Relaxed point defects in ReW2C3 (P-62m)

Each is one defect in a periodic cell, named by the atoms that it adds and removes. Nearby atoms may have rearranged, and its site needn't be the most stable one. Unless it was free, the lattice is the bulk crystal's, which may come from another functional.

One C vacancy (C35Re12W24), relaxed in r2SCAN:
71
Lattice="-2.5121 4.351 -8.4367 2.5121 -4.351 -8.4367 -5.0241 -8.7021 0" pbc="T T T"
C -3.343 -5.836 -15.467
C -0.811 -1.416 -15.467
W -5.016 -5.815 -14.064
Re -2.511 -4.357 -14.065
Re -0.007 0 -14.05
C -3.366 -8.701 -12.669
C -3.345 -5.801 -12.652
C -0.843 -4.35 -12.658
C -3.346 -2.908 -12.659
C -0.835 -1.441 -12.645
C -0.835 1.442 -12.646
W -5.029 -5.796 -11.251
Re -2.51 -4.355 -11.252
W -2.516 -10.147 -11.246
Re -5.022 -8.699 -11.241
W -2.515 -7.257 -11.246
W -0.001 -2.9 -11.248
W -2.513 -1.451 -11.249
C 1.677 -2.909 -9.852
C -3.355 -8.702 -9.833
C -5.857 -7.253 -9.844
C -0.834 -7.259 -9.839
C -3.349 -5.802 -9.847
C -5.878 -4.35 -9.829
C -0.845 -4.351 -9.841
C -3.349 -2.901 -9.847
C -0.834 -1.442 -9.837
C -3.355 0.001 -9.84
W -2.504 -10.166 -8.434
Re -5.024 -8.695 -8.431
W -2.511 -7.252 -8.432
W -5.017 -5.784 -8.449
W 0.001 -5.802 -8.434
Re -2.52 -4.352 -8.436
W -5.016 -2.918 -8.449
W 0.001 -2.9 -8.434
W -2.512 -1.45 -8.434
Re -5.023 -0.006 -8.433
W -2.505 1.464 -8.436
C -3.323 -11.637 -7.031
C -3.352 -8.706 -7.031
C -0.831 -7.262 -7.031
C -5.857 -7.215 -7.031
C -3.362 -5.783 -7.031
C -0.843 -4.35 -7.031
C -3.36 -2.919 -7.031
C -0.832 -1.441 -7.031
C -3.354 0.004 -7.031
Re -5.024 -8.695 -5.63
W -2.511 -7.252 -5.629
W -5.017 -5.784 -5.612
W 0.001 -5.802 -5.627
Re -2.52 -4.352 -5.625
W -5.016 -2.918 -5.612
W 0.001 -2.9 -5.627
W -2.512 -1.45 -5.627
W -2.505 1.464 -5.625
C -3.355 -8.702 -4.228
C -5.857 -7.253 -4.218
C -3.349 -5.802 -4.214
C -0.845 -4.351 -4.22
C -3.349 -2.901 -4.214
C -0.834 -1.442 -4.224
Re -5.022 -8.699 -2.82
W -2.515 -7.257 -2.815
Re -2.51 -4.355 -2.809
W -0.001 -2.9 -2.813
W -2.513 -1.451 -2.812
C -3.345 -5.801 -1.409
C -0.835 -1.441 -1.416
Re -0.007 0 -0.011
